Relaxed crystal structures

LiN (Immm), relaxed in r2SCAN:
{"group": "Immm", "cell": {"a": 2.953, "b": 4.218, "c": 11.035}, "sites": [["Li", "2b", 0.5, 0, 0], ["Li", "2d", 0, 0.5, 0], ["Li", "4i", 0, 0, 0.3056], ["N", "8l", 0, 0.1489, 0.1212]]}

NaLi2N3 (Pmmm), relaxed in r2SCAN:
{"group": "Pmmm", "cell": {"a": 8.966, "b": 2.938, "c": 4.966}, "sites": [["Li", "1c", 0, 0, 0.5], ["Li", "2k", 0.1605, 0.5, 0], ["Li", "1f", 0.5, 0.5, 0], ["Na", "2l", 0.3204, 0.5, 0.5], ["N", "2q", 0, 0, 0.1255], ["N", "4w", 0.333, 0, 0.1249]]}

NaLi2N3 (P2/m), relaxed in r2SCAN:
{"group": "P2/m", "cell": {"a": 8.413, "b": 2.929, "c": 5.334, "beta": 119.25}, "sites": [["Li", "1a", 0, 0, 0], ["Na", "2n", 0.3159, 0.5, -0.0183], ["Li", "1h", 0.5, 0.5, 0.5], ["Li", "2n", 0.154, 0.5, 0.4623], ["N", "2m", 0.287, 0, 0.3517], ["N", "2m", 0.6322, 0, 0.3775], ["N", "2m", 0.9546, 0, 0.3643]]}
